Relaxed structures from a DFT study of the reaction Al(CH3)3* → Al(CH3)2* + CH3* on Al-terminated RuAl(100) precovered with 1.9 tmm per nm²

They can include metastable forms and reference structures, such as a clean host or a free molecule. Learned potentials proposed many of the starting structures, and made any amorphous part.

A slab (Al48C8H12Ru36), relaxed in rev-vdW-DF2 with the first 48 atoms held:
104
Lattice="10.7907 0 0 -4.1503 9.9606 0 0 0 27.5" pbc="T T F"
Al 0 0 6
Al 4.15 0.83 6
Al 8.3 1.66 6
Al 1.66 2.49 6
Al 5.81 3.32 6
Al -0.83 4.15 6
Al 3.32 4.98 6
Al 7.471 5.81 6
Al 0.83 6.64 6
Al 4.98 7.471 6
Al -1.66 8.3 6
Al 2.49 9.131 6
Ru 2.075 0.415 7.496
Ru 6.225 1.245 7.496
Ru -0.415 2.075 7.496
Ru 3.735 2.905 7.496
Ru 7.886 3.735 7.496
Ru 1.245 4.565 7.496
Ru 5.395 5.395 7.496
Ru -1.245 6.225 7.496
Ru 2.905 7.056 7.496
Ru 7.055 7.886 7.496
Ru 0.415 8.716 7.496
Ru 4.565 9.546 7.496
Al 0 0 8.993
Al 4.15 0.83 8.993
Al 8.3 1.66 8.993
Al 1.66 2.49 8.993
Al 5.81 3.32 8.993
Al -0.83 4.15 8.993
Al 3.32 4.98 8.993
Al 7.471 5.81 8.993
Al 0.83 6.64 8.993
Al 4.98 7.471 8.993
Al -1.66 8.3 8.993
Al 2.49 9.131 8.993
Ru 2.075 0.415 10.489
Ru 6.225 1.245 10.489
Ru -0.415 2.075 10.489
Ru 3.735 2.905 10.489
Ru 7.886 3.735 10.489
Ru 1.245 4.565 10.489
Ru 5.395 5.395 10.489
Ru -1.245 6.225 10.489
Ru 2.905 7.056 10.489
Ru 7.055 7.886 10.489
Ru 0.415 8.716 10.489
Ru 4.565 9.546 10.489
Al 4.166 0.818 11.976
Al 8.277 1.642 11.979
Al 1.653 2.505 11.956
Al 5.817 3.328 11.97
Al -0.825 4.159 11.973
Al 3.33 4.956 11.975
Al 7.482 5.835 11.994
Al 0.813 6.66 11.987
Al 5.002 7.487 11.99
Al -1.676 8.259 12.002
Al 2.495 9.148 11.98
Al 6.631 9.948 11.984
Ru 2.08 0.383 13.442
Ru 2.92 7.03 13.442
Ru -0.43 2.058 13.499
Ru 3.745 2.876 13.49
Ru 7.892 3.736 13.508
Ru 1.261 4.619 13.526
Ru 5.376 5.429 13.536
Ru 6.177 1.247 13.559
Ru -1.196 6.227 13.577
Ru 7.019 7.92 13.607
Ru 0.379 8.726 13.556
Ru 4.617 9.538 13.578
Al 1.659 2.494 14.678
Al 2.491 9.114 14.715
Al 8.285 1.648 14.79
Al 5.798 3.342 14.772
Al -0.801 4.136 14.788
Al 7.471 5.822 14.773
Al 3.335 4.904 14.925
Al 0.115 0.058 15.033
Al 4.027 0.822 15.021
Al 0.958 6.706 15.015
Al 4.876 7.463 15.034
Al -1.667 8.248 14.964
C 0.813 0.298 17.059
C 3.33 0.736 17.058
C 3.309 5.012 17.056
C 1.68 6.867 17.055
C 4.186 7.324 17.074
C -1.722 8.396 17.095
C 3.058 6.414 17.151
C -1.962 9.798 17.161
H 0.666 1.354 17.327
H 3.115 1.773 17.354
H 2.494 4.35 17.37
H 4.298 4.67 17.383
H -2.547 7.743 17.401
H 1.537 7.915 17.357
H -0.741 8.047 17.432
H 3.961 8.353 17.387
H 4.211 0.358 17.599
H 0.984 6.211 17.6
H 5.077 6.944 17.596
H 6.753 9.619 17.619
